Relaxed structures from a DFT study of the aqueous equilibrium [Ni(H2O)6]²⁺ + Br⁻ ⇌ [NiBr(H2O)5]⁺ + H2O

They can include metastable forms and fragments. Learned potentials proposed many of the starting structures.

A dissolved species (1 Br, 10 H, 1 Ni and 5 O atoms, charge +1, triplet), relaxed in B3LYP-D4 in a continuum of water:
17
pbc="F F F"
Ni 0.025 0.159 -0.186
Br -0.384 2.107 -1.74
O -1.393 -1.017 -1.196
O 1.555 1.189 0.809
O 0.335 -1.413 1.188
O -1.453 0.833 1.151
O 1.505 -0.738 -1.378
H 1.152 -1.074 -2.218
H -2.073 -1.396 -0.614
H 1.569 1.034 1.768
H -0.482 -1.787 1.557
H -1.864 1.646 0.811
H 2.209 -0.118 -1.63
H 1.475 2.152 0.704
H 0.807 -2.166 0.796
H -1.881 -0.483 -1.845
H -1.102 1.074 2.025

A dissolved species (1 Br, 10 H, 1 Ni and 5 O atoms, charge +1, triplet), relaxed in B3LYP-D4 in a continuum of water:
17
pbc="F F F"
Ni 0.121 -0.218 -0.002
Br 1.594 -2.143 -0.714
O -1.53 -1.025 -1.019
O -1.051 1.454 0.533
O -0.599 -1.134 1.746
O 1.648 0.615 1.167
O 0.664 0.892 -1.704
H -1.934 -0.407 -1.651
H -1.265 -1.795 -1.549
H -1.729 1.236 1.194
H -1.534 1.858 -0.206
H 0.113 -1.425 2.34
H -1.122 -1.933 1.57
H 1.675 1.586 1.138
H 2.531 0.323 0.885
H 1.304 0.389 -2.237
H 1.113 1.728 -1.492

A dissolved species with 12 outer waters (1 Br, 34 H, 1 Ni and 17 O atoms, charge +1, triplet), relaxed in B3LYP-D4 in a continuum of water:
53
pbc="F F F"
Ni 0.059 -0.728 -0.607
Br 1.644 -2.624 -1.454
O -1.461 -1.364 -1.977
O -1.371 0.747 -0.046
O -0.668 -1.918 0.942
O 1.468 0.045 0.741
O 0.691 0.595 -2.067
H -1.824 -0.544 -2.39
H -1.122 -1.909 -2.704
H -2.118 0.421 0.516
H -1.803 1.05 -0.883
H -0.057 -2.655 1.213
H -1.536 -2.318 0.686
H 1.202 0.974 0.961
H 2.359 0.096 0.308
H 1.363 0.287 -2.721
H 0.976 1.487 -1.756
O 2.489 -0.449 -3.857
H 2.435 -1.329 -3.435
H 2.097 -0.571 -4.735
O -2.384 1.185 -2.535
H -3.321 1.408 -2.636
H -1.876 1.995 -2.804
O -1.386 -0.625 3.265
H -1.462 -1.287 3.97
H -1.02 -1.109 2.485
O 0.297 2.444 1.306
H 0.21 2.281 2.278
H -0.465 1.974 0.894
O -3.432 -0.141 1.521
H -4.127 0.491 1.758
H -2.886 -0.275 2.331
O 1.215 -3.662 1.779
H 1.638 -2.931 2.297
H 1.712 -3.685 0.942
O 3.81 -0.163 -0.593
H 3.526 -1.024 -0.958
H 4.577 -0.37 -0.036
O 1.177 3.145 -1.204
H 1.009 3.083 -0.237
H 2.039 3.577 -1.303
O -3.16 -2.484 0.002
H -2.783 -2.135 -0.831
H -3.461 -1.685 0.485
O -0.939 3.434 -3.026
H -0.535 3.482 -3.906
H -0.18 3.404 -2.4
O 0.015 1.655 3.918
H 0.882 1.39 4.262
H -0.453 0.805 3.729
O 2.066 -1.384 3.045
H 3.014 -1.264 3.2
H 1.86 -0.818 2.264
